Relaxed structures from a DFT study of an O vacancy near the interface of amorphous HfO2 on amorphous SiO2

They can include metastable forms and reference structures, such as a clean host or a free molecule. Learned potentials proposed many of the starting structures, and made any amorphous part.

A reaction's end (HHf40O149Si35, charge +1), relaxed in r2SCAN:
225
Lattice="11 0 0 0 11 0 0 0 24.3671" pbc="T T T"
O 7.048 3.632 0.147
Hf 8.024 7.352 0.14
Si 8.047 2.332 0.212
Hf 3.254 10.72 0.299
O 0.821 8.587 0.513
O 1.167 3.275 0.572
O 7.097 1.176 0.931
Hf 4.33 7.57 0.945
O 9.356 2.779 1.1
Hf 10.605 4.656 1.132
Hf 10.8 10.188 1.25
O 8.717 5.733 1.335
O 6.246 8.048 1.279
O 1.51 0.248 1.378
O 9.041 8.658 1.455
Hf 7.324 10.056 1.535
O 3.939 0.835 1.914
O 3.403 9.251 1.904
O 9.174 0.146 2.033
Hf 2.256 2.167 2.099
O 0.54 5.974 2.327
O 4.265 3.274 2.405
O 3.388 6.688 2.496
Hf 5.703 1.873 2.638
O 5.83 10.744 2.896
O 7.434 2.903 2.95
Hf 7.826 4.899 3.006
O 0.215 9.076 3.017
O 0.332 1.814 3.135
Hf 9.311 1.891 3.144
O 1.93 3.882 3.203
O 9.804 4.148 3.235
Hf 1.642 7.611 3.288
O 5.894 5.421 3.438
O 7.641 9.227 3.394
Hf 3.814 4.92 3.543
Hf 9.372 8.265 3.537
Hf 3.67 10.459 3.54
O 2.6 1.104 4.007
O 8.231 6.621 4.065
Hf 0.372 4.985 4.327
O 8.257 0.58 4.413
O 2.748 8.785 4.511
O 5.476 1.643 4.609
O 10.873 7.05 4.561
O 2.158 6.029 4.671
Hf 6.65 10.204 4.858
Hf 1.087 1.884 5.12
O 4.652 10.245 5.244
O 9.966 2.314 5.257
O 3.94 3.906 5.308
O 7.537 4.397 5.281
Hf 6.521 6.291 5.349
O 6.128 8.259 5.371
O 9.331 8.965 5.488
O 4.502 6.338 5.58
O 1.306 3.817 5.728
O 0.323 0.124 5.862
O 10.146 5.199 6.102
Hf 9.233 0.303 6.166
Hf 4.139 8.409 6.16
Hf 4.499 2.187 6.26
Hf 9.894 7.22 6.44
Hf 8.886 3.628 6.465
Hf 2.81 5.203 6.557
O 2.495 1.637 6.678
O 7.328 10.608 6.726
O 7.911 6.628 6.928
O 8.37 1.816 7.171
O 0.575 7.98 7.208
O 2.821 9.801 7.325
Hf 0.849 9.983 7.444
O 4.932 0.595 7.515
O 5.964 2.903 7.513
O 3.225 7.029 7.526
O 3.445 3.734 7.931
O 5.107 8.778 7.929
O 9.834 10.391 7.923
O 1.287 5.483 7.982
O 0.087 2.954 8.129
Hf 6.794 0.957 8.223
O 5.653 5.757 8.302
Hf 1.911 2.225 8.505
O 8.736 4.172 8.491
O 1.022 0.416 8.91
Hf 7.691 6.048 8.871
Hf 4.042 10.403 8.945
O 9.73 6.569 8.957
Hf 1.789 7.292 8.96
Hf 5.142 3.927 9.148
Hf 10.807 4.646 9.131
Hf 4.849 7.413 9.363
O 3.476 1.397 9.525
O 8.491 1.162 9.628
O 0.491 8.861 9.583
O 6.128 10.483 9.595
O 3.186 8.648 9.663
O 6.949 7.643 9.755
Hf 10.148 10.951 9.872
O 6.092 2.242 9.995
H 1.473 3.691 10.061
O 3.37 6.114 10.066
O 6.883 4.658 10.204
Hf 8.065 3.026 10.356
O 0.829 6.092 10.492
O 9.102 9.333 10.644
O 9.9 3.832 10.842
Hf 10.332 7.649 10.772
O 3.984 3.752 10.889
Hf 7.079 9.369 10.96
O 10.682 1.176 11.319
O 5.139 8.385 11.278
O 3.954 10.686 11.287
Hf 4.246 1.761 11.43
Hf 2.49 5.015 11.503
O 8.891 6.632 11.793
O 7.423 10.913 12.127
Si 4.196 9.367 12.187
O 2.547 2.074 12.391
O 8.224 2.4 12.375
O 0.332 7.877 12.435
Hf 10.336 2.661 12.511
O 5.67 1.786 12.812
O 7.231 8.209 12.945
Si 7.164 1.234 12.984
O 0.828 4.239 12.982
O 2.948 8.704 12.969
O 3.369 5.85 13.062
Si 8.367 7.051 13.241
O 5.225 9.792 13.408
Si 1.933 1.52 13.789
O 0.36 1.792 13.939
O 2.186 10.945 13.879
Si 0.052 7.678 13.999
O 7.73 5.834 14.096
Si 6.156 8.689 14.13
O 9.445 7.807 14.192
O 9.647 4.106 14.286
Si 2.326 9.421 14.307
Si 4.282 6.055 14.383
O 5.327 7.329 14.374
O 7.578 0.956 14.523
Si 0.259 4.645 14.48
O 5.059 4.64 14.607
O 0.441 6.227 14.596
O 0.918 8.788 14.773
O 2.784 2.268 14.93
Si 8.37 4.773 15.142
O 7.077 9.412 15.253
O 3.339 9.301 15.557
O 7.205 3.815 15.734
Si 7.71 10.874 15.714
O 3.453 6.312 15.766
O 0.7 3.988 15.873
Si 5.582 3.926 15.974
O 9.248 10.926 16.244
O 4.939 2.47 16.298
Si 3.378 2.036 16.406
O 9.132 5.478 16.367
O 3.056 0.537 16.886
O 0.304 1.506 16.86
O 6.857 0.316 17.001
Si 3.35 9.967 17.031
Si 0.899 3.007 17.155
O 5.078 4.854 17.22
Si 4.199 6.232 17.214
O 2.5 2.966 17.409
O 5.303 7.394 17.439
Si 10.026 0.692 17.457
O 4.789 9.898 17.674
Si 8.929 5.747 17.953
O 2.395 9.107 18.006
O 7.617 6.597 18.16
Si 6.192 10.425 18.159
O 9.152 1.829 18.251
O 3.101 6.499 18.369
O 0.15 3.523 18.499
O 10.203 6.563 18.482
O 7.024 9.081 18.527
Si 6.444 7.567 18.579
O 10.41 10.598 18.588
O 8.691 4.362 18.738
Si 9.674 3.136 19.074
Si 2.605 7.895 19.072
O 6.017 0.325 19.466
O 1.203 7.615 19.752
Si 10.661 7.239 19.871
O 5.915 7.143 20.054
Si 9.915 10.212 20.087
O 3.641 8.36 20.243
O 9.847 8.603 20.202
O 8.459 10.816 20.42
Si 7.039 0.531 20.682
O 9.661 2.916 20.691
O 7.202 2.119 20.848
O 10.434 6.168 21.074
Si 4.744 7.535 21.11
O 10.968 10.862 21.139
Si 8.364 2.873 21.668
O 3.989 6.237 21.725
O 6.357 10.938 22.006
O 7.814 4.332 22.089
O 5.438 8.464 22.265
O 1.03 7.499 22.541
Si 0.44 0.286 22.614
O 0.987 1.828 22.619
Si 10.656 6.574 22.631
O 5.201 4.168 22.744
O 2.599 4.074 22.795
Si 3.882 5.107 22.905
Si 6.113 9.736 23.023
O 1.746 10.248 22.983
O 8.586 2.044 23.064
O 9.413 7.437 23.149
Si 6.679 4.593 23.229
Si 1.943 2.784 23.54
Si 1.632 8.613 23.504
O 10.821 5.34 23.672
O 6.721 6.129 23.651
O 7.478 9.353 23.834
O 10.413 10.924 23.78
O 3.208 8.555 23.861
O 3.037 1.779 24.205
O 5.184 10.297 24.237
O 3.911 5.89 24.316

A reaction's end (HHf40O149Si35, charge +1), relaxed in r2SCAN:
225
Lattice="11 0 0 0 11 0 0 0 24.3671" pbc="T T T"
O 7.055 3.666 0.121
Hf 8.018 7.374 0.133
Si 8.04 2.364 0.215
Hf 3.258 10.762 0.313
O 0.829 8.625 0.517
O 1.169 3.304 0.571
Hf 4.325 7.597 0.941
O 7.095 1.218 0.954
O 9.347 2.809 1.107
Hf 10.6 4.674 1.133
Hf 10.8 10.238 1.236
O 6.24 8.056 1.252
O 1.51 0.297 1.361
O 8.699 5.802 1.404
O 9.042 8.712 1.416
Hf 7.306 10.095 1.514
O 3.947 0.874 1.928
O 3.386 9.284 1.917
O 9.168 0.17 2.033
Hf 2.264 2.208 2.111
O 0.563 5.995 2.291
O 4.291 3.319 2.434
O 3.406 6.716 2.499
Hf 5.708 1.915 2.712
O 5.824 10.77 2.923
O 7.437 2.963 2.989
O 0.208 9.129 2.994
O 0.326 1.859 3.128
Hf 9.299 1.92 3.141
Hf 7.857 4.96 3.102
O 1.952 3.923 3.198
O 9.821 4.171 3.234
Hf 1.642 7.663 3.255
O 7.59 9.189 3.337
O 5.931 5.445 3.541
Hf 9.357 8.296 3.47
Hf 3.68 10.493 3.549
Hf 3.838 4.968 3.574
O 2.573 1.111 4.003
O 8.285 6.65 4.213
Hf 0.392 5.024 4.294
O 8.203 0.591 4.384
O 10.888 7.109 4.479
O 2.737 8.812 4.513
O 5.405 1.681 4.657
O 2.153 6.071 4.667
Hf 6.655 10.146 4.852
Hf 1.077 1.899 5.126
O 9.949 2.297 5.254
O 3.923 3.917 5.323
O 4.665 10.219 5.251
O 7.588 4.408 5.397
O 6.132 8.216 5.412
O 9.284 9.052 5.397
Hf 6.507 6.238 5.501
O 4.468 6.339 5.555
O 1.286 3.84 5.704
O 0.279 0.139 5.835
O 10.164 5.256 6.04
Hf 9.184 0.334 6.129
Hf 4.128 8.389 6.134
Hf 4.449 2.222 6.341
Hf 9.85 7.262 6.298
Hf 8.99 3.634 6.54
Hf 2.778 5.2 6.544
O 2.447 1.656 6.696
O 7.283 10.632 6.72
O 7.985 6.715 6.983
O 8.322 1.836 7.158
O 0.48 8.041 7.165
O 2.74 9.727 7.403
Hf 0.777 10.06 7.441
O 4.879 0.569 7.544
O 3.225 7.02 7.506
O 5.897 2.9 7.628
O 3.419 3.724 7.922
O 5.082 8.779 7.917
O 9.76 10.417 7.906
O 1.26 5.535 7.958
O 0.036 3.03 8.061
O 5.75 5.767 8.142
Hf 6.75 0.964 8.214
O 8.69 4.167 8.534
Hf 1.864 2.276 8.572
Hf 1.706 7.396 8.801
O 0.903 0.493 8.89
Hf 7.756 6.061 8.888
Hf 4.014 10.336 8.95
O 9.761 6.548 9.132
Hf 5.04 4.055 9.227
Hf 10.887 4.644 9.209
Hf 4.884 7.363 9.326
O 3.383 1.296 9.543
O 8.44 1.217 9.641
O 0.466 8.959 9.551
O 6.106 10.492 9.626
O 6.952 7.647 9.747
O 3.19 8.495 9.705
Hf 10.074 10.98 9.85
O 3.732 5.782 9.964
O 5.989 2.259 10.079
O 6.801 4.714 10.223
Hf 8 3.089 10.351
O 1.018 6.253 10.467
O 9.094 9.337 10.644
Hf 10.387 7.704 10.811
O 9.788 3.895 10.884
O 3.888 3.574 11.018
Hf 7.068 9.342 10.972
O 10.763 1.164 11.307
Hf 4.399 1.666 11.342
O 5.148 8.324 11.28
O 3.931 10.604 11.28
Hf 2.491 5.008 11.397
H 1.7 1.33 11.67
O 8.969 6.665 11.847
O 7.444 10.898 12.122
Si 4.2 9.297 12.188
O 2.363 1.662 12.316
O 8.213 2.385 12.365
Hf 10.327 2.681 12.459
O 0.336 7.952 12.511
O 5.673 1.72 12.853
Si 7.19 1.206 12.996
O 0.854 4.134 12.996
O 3.326 5.836 13.033
O 7.259 8.203 12.962
O 2.961 8.664 13.007
Si 8.406 7.064 13.283
O 5.24 9.763 13.385
Si 1.786 1.344 13.874
O 0.249 1.724 13.953
O 7.756 5.832 14.107
Si 0.061 7.63 14.055
Si 6.155 8.659 14.128
O 2.009 10.794 14.067
O 9.638 4.054 14.272
Si 4.258 6.032 14.332
O 5.321 7.297 14.332
O 9.461 7.808 14.273
Si 2.358 9.28 14.395
O 7.61 0.919 14.529
Si 0.255 4.564 14.469
O 5.053 4.625 14.553
O 0.405 6.139 14.554
O 2.786 2.184 14.804
O 1.011 8.585 14.929
Si 8.38 4.746 15.134
O 7.056 9.381 15.266
O 3.453 9.231 15.581
O 7.199 3.795 15.702
O 3.45 6.292 15.731
Si 7.699 10.84 15.723
O 0.685 3.918 15.867
Si 5.577 3.917 15.918
O 4.933 2.454 16.198
Si 3.388 1.992 16.306
O 9.226 10.877 16.28
O 9.144 5.426 16.373
O 3.093 0.494 16.794
O 0.312 1.443 16.861
O 6.81 0.296 16.983
Si 3.38 9.934 17.04
Si 0.905 2.946 17.146
O 5.071 4.833 17.173
Si 4.205 6.222 17.174
O 2.515 2.909 17.321
O 5.315 7.382 17.399
Si 10.025 0.649 17.472
O 4.762 9.888 17.797
Si 8.929 5.716 17.954
O 2.371 9.092 17.977
O 7.599 6.542 18.152
Si 6.202 10.407 18.175
O 9.169 1.801 18.265
O 3.115 6.494 18.337
O 0.188 3.466 18.503
O 10.183 6.561 18.487
O 7.05 9.058 18.488
Si 6.447 7.55 18.551
O 10.413 10.563 18.604
O 8.726 4.333 18.75
Si 2.601 7.882 19.046
Si 9.704 3.105 19.086
O 6.068 0.314 19.477
O 1.208 7.58 19.73
Si 10.665 7.224 19.874
O 5.907 7.162 20.031
Si 9.934 10.198 20.113
O 3.628 8.366 20.217
O 9.871 8.592 20.233
O 8.479 10.794 20.467
Si 7.068 0.535 20.703
O 9.699 2.899 20.703
O 7.24 2.123 20.837
O 10.445 6.162 21.084
Si 4.739 7.56 21.09
O 0 10.875 21.132
Si 8.391 2.878 21.671
O 3.99 6.266 21.718
O 6.352 10.981 22.027
O 7.836 4.341 22.064
O 5.428 8.506 22.234
O 1.03 7.524 22.548
Si 0.458 0.315 22.608
O 1.006 1.857 22.616
Si 10.654 6.599 22.636
O 5.214 4.197 22.712
O 2.609 4.106 22.799
Si 3.897 5.134 22.896
Si 6.105 9.76 23.02
O 1.759 10.278 22.987
O 8.591 2.058 23.074
O 9.414 7.469 23.145
Si 6.696 4.614 23.197
Si 1.955 2.815 23.544
Si 1.636 8.643 23.506
O 6.75 6.153 23.603
O 10.798 5.364 23.679
O 7.473 9.373 23.822
O 10.416 10.957 23.761
O 3.212 8.583 23.862
O 3.054 1.816 24.209
O 3.94 5.916 24.308
O 5.193 10.31 24.257

A reaction's end (HHf40O149Si35, charge +1), relaxed in r2SCAN:
225
Lattice="11 0 0 0 11 0 0 0 24.3671" pbc="T T T"
O 7.034 3.653 0.106
Hf 8.036 7.346 0.11
Si 8.014 2.341 0.179
Hf 3.267 10.702 0.251
O 0.79 8.607 0.478
O 1.188 3.257 0.571
O 7.054 1.199 0.909
Hf 4.342 7.562 0.923
O 9.334 2.785 1.06
Hf 10.604 4.634 1.119
Hf 10.791 10.218 1.239
O 1.549 0.215 1.313
O 8.729 5.742 1.325
O 6.259 8.015 1.27
O 9.043 8.663 1.425
Hf 7.303 10.06 1.5
O 3.951 0.822 1.87
O 3.388 9.219 1.894
O 9.116 0.139 1.975
Hf 2.232 2.094 2.06
O 0.603 5.906 2.322
O 4.195 3.286 2.423
O 3.41 6.668 2.48
Hf 5.678 1.889 2.618
O 7.402 2.934 2.908
O 5.832 10.762 2.887
O 0.28 1.656 3.016
Hf 7.826 4.911 2.987
O 0.228 9.075 2.973
Hf 9.31 1.898 3.086
O 9.799 4.152 3.202
Hf 1.664 7.61 3.252
O 1.778 3.63 3.405
O 5.886 5.448 3.427
O 7.643 9.246 3.368
Hf 9.375 8.275 3.476
Hf 3.688 10.434 3.509
Hf 3.878 4.944 3.577
O 2.596 1.041 3.943
O 8.251 6.637 4.056
Hf 0.366 5.001 4.337
O 8.259 0.623 4.378
O 10.911 7.087 4.521
O 2.741 8.769 4.508
O 5.486 1.659 4.599
O 2.193 5.989 4.629
Hf 6.663 10.227 4.838
Hf 1.16 2.026 4.992
O 10.014 2.389 5.186
O 7.504 4.422 5.247
O 4.667 10.236 5.218
O 3.949 3.898 5.317
Hf 6.559 6.328 5.36
O 6.158 8.282 5.356
O 9.354 9.005 5.419
O 4.543 6.323 5.59
O 0.35 0.197 5.675
O 1.283 3.888 5.849
O 10.116 5.259 6.014
Hf 9.281 0.346 6.088
Hf 4.159 8.397 6.149
Hf 4.553 2.193 6.277
Hf 8.879 3.678 6.409
Hf 9.889 7.28 6.379
O 2.525 1.68 6.599
Hf 2.809 5.181 6.578
O 7.374 10.662 6.695
O 7.935 6.681 6.943
O 8.51 1.832 7.196
O 0.541 8.02 7.234
Hf 0.948 10.048 7.173
O 2.9 9.803 7.253
O 4.982 0.601 7.523
O 6.054 2.881 7.543
O 3.128 7.046 7.451
O 9.924 10.342 7.79
O 3.508 3.701 7.936
O 5.127 8.719 7.918
O 1.271 5.415 8.034
O 10.989 2.865 8.099
Hf 6.877 0.95 8.24
H 10.254 2.277 8.339
O 8.848 4.291 8.342
O 5.658 5.735 8.359
Hf 1.99 2.214 8.498
O 1.075 0.396 8.659
Hf 7.714 6.013 8.89
Hf 4.101 10.381 8.925
Hf 1.758 7.335 8.958
O 9.72 6.573 9.114
Hf 5.211 3.884 9.193
Hf 10.785 4.71 9.204
Hf 4.864 7.4 9.396
O 3.448 1.351 9.506
O 3.171 8.662 9.608
O 6.163 10.434 9.56
O 8.547 1.091 9.658
O 0.455 8.872 9.707
O 6.934 7.586 9.823
Hf 10.25 10.7 9.765
O 3.35 6.15 10.016
O 6.04 2.149 10.064
O 6.989 4.532 10.16
O 0.833 6.122 10.511
Hf 8.023 2.826 10.64
O 9.075 9.28 10.699
O 9.882 3.675 10.806
O 3.997 3.753 10.905
Hf 10.324 7.606 10.907
O 10.991 0.963 11.036
Hf 7.07 9.352 11.005
O 5.104 8.387 11.294
O 3.958 10.679 11.288
Hf 4.199 1.751 11.443
Hf 2.514 5.092 11.508
Hf 0.293 2.666 11.891
O 8.873 6.592 11.882
Si 4.18 9.372 12.22
O 7.278 10.902 12.174
O 2.404 1.996 12.371
O 7.915 2.405 12.509
O 0.348 7.775 12.552
O 5.447 1.66 12.934
O 0.988 4.394 13.003
O 7.213 8.202 12.994
O 2.894 8.74 12.961
Si 6.99 1.19 13.096
O 3.441 5.89 13.065
Si 8.333 7.027 13.323
O 5.187 9.758 13.462
O 0.324 1.932 13.765
Si 1.854 1.478 13.858
O 2.011 10.905 13.953
Si 0.031 7.599 14.116
O 7.655 5.84 14.174
Si 6.133 8.667 14.185
O 9.63 4.181 14.274
O 9.422 7.779 14.263
Si 2.27 9.383 14.335
Si 4.293 6.03 14.424
O 5.321 7.309 14.446
Si 0.22 4.596 14.469
O 7.388 0.89 14.624
O 5.049 4.603 14.639
O 0.417 6.173 14.734
O 2.797 2.198 14.926
O 0.903 8.723 14.865
Si 8.373 4.753 15.152
O 7.041 9.361 15.333
O 3.336 9.289 15.539
O 7.211 3.783 15.759
O 0.693 3.888 15.838
O 3.449 6.271 15.803
Si 7.677 10.824 15.781
Si 5.595 3.888 15.997
O 9.246 10.902 16.209
O 4.951 2.425 16.304
Si 3.394 1.995 16.415
O 9.098 5.465 16.403
O 3.069 0.502 16.909
O 0.322 1.438 16.853
Si 3.361 9.93 17.021
O 6.925 0.251 17.136
Si 0.901 2.952 17.136
O 5.066 4.797 17.253
Si 4.185 6.172 17.252
Si 10.018 0.651 17.436
O 2.503 2.929 17.397
O 5.289 7.33 17.504
O 4.814 9.844 17.624
Si 8.927 5.716 17.979
O 2.406 9.068 17.991
O 9.161 1.801 18.228
O 7.613 6.546 18.243
Si 6.175 10.354 18.227
O 3.075 6.449 18.4
O 0.167 3.469 18.49
O 10.203 6.55 18.488
Si 6.425 7.494 18.645
O 6.984 9.012 18.636
O 10.361 10.551 18.577
O 8.715 4.33 18.77
Si 9.69 3.093 19.064
Si 2.598 7.867 19.069
O 5.932 0.247 19.532
O 1.192 7.633 19.76
Si 10.656 7.229 19.871
O 5.893 7.055 20.114
Si 9.876 10.188 20.083
O 3.646 8.353 20.226
O 9.827 8.581 20.226
O 8.415 10.786 20.427
Si 7 0.511 20.698
O 9.664 2.853 20.681
O 7.18 2.101 20.814
O 10.449 6.144 21.068
Si 4.717 7.523 21.122
O 10.933 10.861 21.122
Si 8.351 2.847 21.633
O 3.924 6.258 21.749
O 7.815 4.315 22.043
O 6.341 10.966 22.06
O 5.416 8.473 22.261
O 1.052 7.467 22.538
Si 0.432 0.285 22.586
O 0.981 1.829 22.599
Si 10.675 6.549 22.62
O 5.198 4.186 22.694
O 2.594 4.071 22.793
Si 3.872 5.105 22.901
O 1.739 10.24 22.941
O 8.549 2.027 23.039
Si 6.117 9.721 23.026
O 9.44 7.421 23.141
Si 6.681 4.602 23.174
Si 1.948 2.771 23.519
Si 1.619 8.613 23.482
O 6.738 6.139 23.593
O 10.83 5.316 23.665
O 3.197 8.558 23.849
O 7.494 9.333 23.807
O 10.418 10.944 23.77
O 3.049 1.754 24.154
O 3.929 5.87 24.321
O 5.221 10.237 24.292

A reaction's end (HHf40O149Si35, charge +1), relaxed in r2SCAN:
225
Lattice="11 0 0 0 11 0 0 0 24.3671" pbc="T T T"
O 7.017 3.638 0.098
Hf 8.016 7.348 0.117
Si 8.011 2.336 0.166
Hf 3.25 10.694 0.252
O 0.776 8.588 0.491
O 1.154 3.264 0.57
O 7.059 1.191 0.899
Hf 4.321 7.552 0.93
O 9.324 2.786 1.052
Hf 10.582 4.647 1.126
O 1.525 0.206 1.328
O 8.706 5.731 1.311
O 6.235 8.026 1.267
Hf 10.776 10.193 1.25
O 9.032 8.646 1.45
Hf 7.316 10.063 1.52
O 3.944 0.819 1.859
O 3.405 9.229 1.886
O 9.118 0.143 1.989
Hf 2.226 2.099 2.043
O 0.568 5.919 2.348
O 4.178 3.279 2.395
O 3.378 6.673 2.492
Hf 5.67 1.887 2.588
O 7.393 2.921 2.897
O 5.841 10.773 2.889
O 0.268 1.702 3.02
Hf 7.795 4.904 2.971
O 0.21 9.064 3.001
Hf 9.294 1.907 3.093
O 9.777 4.159 3.207
Hf 1.64 7.601 3.289
O 1.796 3.661 3.392
O 5.849 5.426 3.412
O 7.65 9.253 3.391
Hf 9.368 8.261 3.534
Hf 3.686 10.441 3.505
Hf 3.826 4.923 3.558
O 2.582 1.048 3.917
O 8.21 6.625 4.024
O 8.271 0.625 4.397
Hf 0.33 5.007 4.367
O 2.737 8.786 4.51
O 5.487 1.685 4.576
O 2.167 5.997 4.649
O 10.886 7.072 4.577
Hf 6.674 10.232 4.854
Hf 1.146 2.043 4.96
O 9.99 2.428 5.213
O 7.481 4.413 5.232
O 4.678 10.254 5.208
O 3.938 3.927 5.321
Hf 6.534 6.325 5.335
O 6.162 8.289 5.366
O 9.326 8.953 5.486
O 0.326 0.232 5.65
O 4.524 6.349 5.602
O 1.28 3.887 5.847
Hf 9.268 0.408 6.129
O 10.102 5.252 6.079
Hf 4.575 2.228 6.244
Hf 4.171 8.425 6.158
Hf 8.833 3.691 6.436
O 2.548 1.653 6.53
Hf 9.875 7.263 6.498
Hf 2.805 5.226 6.591
O 7.37 10.679 6.718
O 7.874 6.623 6.942
Hf 0.961 10.053 7.117
O 8.447 1.867 7.205
O 0.585 8.052 7.222
O 2.912 9.824 7.208
O 4.954 0.65 7.516
O 6.032 2.93 7.548
O 3.204 7.066 7.528
O 9.959 10.381 7.785
O 3.468 3.739 7.948
O 5.127 8.797 7.916
O 1.273 5.524 8.008
Hf 6.842 0.976 8.253
O 0.202 2.961 8.317
Hf 1.987 2.174 8.368
O 8.828 4.281 8.404
O 5.619 5.756 8.411
O 1.179 0.317 8.663
Hf 7.677 6.04 8.915
O 9.716 6.659 8.933
Hf 4.04 10.449 8.921
Hf 1.75 7.366 8.967
Hf 10.766 4.695 9.136
Hf 5.178 3.897 9.211
Hf 4.836 7.464 9.369
O 3.465 1.449 9.545
O 3.151 8.737 9.602
O 6.103 10.493 9.574
O 8.511 1.071 9.666
O 0.447 8.885 9.717
Hf 10.27 10.762 9.741
O 6.914 7.651 9.777
O 6.042 2.195 10.077
O 3.317 6.252 10.114
O 6.966 4.556 10.173
H 1.413 3.641 10.543
O 0.786 6.104 10.47
Hf 8.079 2.872 10.563
O 9.083 9.326 10.668
O 9.915 3.764 10.846
Hf 10.299 7.614 10.832
O 0.01 1.04 11.02
O 3.954 3.823 10.955
Hf 7.068 9.404 10.965
O 5.091 8.448 11.275
O 3.931 10.744 11.331
Hf 4.202 1.8 11.467
Hf 2.53 5.19 11.595
O 8.787 6.593 11.719
Hf 0.244 2.688 11.983
Si 4.166 9.412 12.219
O 7.271 10.895 12.201
O 2.368 2.056 12.388
O 8.021 2.389 12.434
O 0.338 7.654 12.49
O 5.513 1.735 12.917
O 7.178 8.192 12.92
O 2.862 8.764 12.926
Si 7.048 1.232 13.068
O 0.994 4.423 13.073
O 3.458 5.964 13.139
Si 8.277 6.984 13.187
O 5.158 9.762 13.485
O 0.304 1.922 13.817
Si 1.856 1.504 13.875
O 2.052 10.939 13.948
O 7.627 5.768 14.016
Si 10.994 7.585 14.055
O 9.379 7.705 14.137
Si 6.163 8.693 14.154
Si 2.22 9.396 14.295
O 9.659 4.23 14.384
Si 4.337 6.073 14.489
O 5.381 7.334 14.498
O 7.461 0.954 14.601
Si 0.246 4.646 14.551
O 5.058 4.625 14.672
O 0.796 8.797 14.741
O 0.435 6.228 14.798
O 2.797 2.223 14.943
Si 8.339 4.827 15.141
O 7.121 9.398 15.248
O 3.232 9.229 15.532
Si 7.739 10.853 15.732
O 7.23 3.807 15.759
O 0.729 3.927 15.912
O 3.524 6.304 15.884
Si 5.616 3.877 16.008
O 9.305 10.904 16.174
O 4.993 2.399 16.269
Si 3.438 1.978 16.41
O 8.895 5.723 16.365
O 0.382 1.428 16.84
O 3.146 0.476 16.887
Si 3.391 9.896 16.99
O 6.972 0.234 17.093
Si 0.96 2.933 17.171
O 5.078 4.731 17.296
Si 4.286 6.159 17.317
Si 10.079 0.629 17.413
O 2.563 2.899 17.418
O 5.489 7.219 17.528
O 4.893 9.748 17.473
Si 8.968 5.75 17.973
O 2.469 9.095 18.04
O 9.212 1.756 18.217
Si 6.202 10.319 18.156
O 10.325 6.484 18.44
O 0.24 3.399 18.548
O 3.207 6.5 18.473
O 10.423 10.523 18.549
O 8.787 4.272 18.573
O 7.779 6.563 18.619
O 7.028 9.013 18.633
Si 6.513 7.486 18.749
Si 9.723 3.063 19.034
Si 2.648 7.896 19.121
O 5.922 0.219 19.454
Si 10.694 7.199 19.84
O 1.231 7.613 19.765
Si 9.892 10.163 20.044
O 5.871 7.106 20.183
O 9.851 8.552 20.161
O 3.639 8.409 20.313
O 8.424 10.768 20.348
Si 6.996 0.468 20.628
O 9.618 2.885 20.652
O 7.161 2.058 20.781
O 10.448 6.137 21.052
O 10.911 10.836 21.123
Si 4.693 7.539 21.192
Si 8.307 2.834 21.606
O 3.888 6.259 21.771
O 7.751 4.295 22.015
O 6.349 10.892 21.981
O 5.402 8.436 22.36
O 1.016 7.479 22.533
Si 0.403 0.268 22.59
O 0.944 1.815 22.602
Si 10.644 6.553 22.609
O 5.159 4.18 22.71
O 2.556 4.064 22.789
Si 3.833 5.097 22.915
O 8.532 2.027 23.018
Si 6.113 9.727 23.037
O 1.716 10.233 22.95
O 9.396 7.417 23.117
Si 6.648 4.592 23.175
Si 1.906 2.767 23.52
Si 1.597 8.606 23.49
O 6.721 6.124 23.608
O 10.805 5.33 23.667
O 7.487 9.354 23.833
O 10.394 10.92 23.777
O 3.176 8.55 23.858
O 3.007 1.759 24.168
O 3.889 5.855 24.339
O 5.198 10.302 24.254
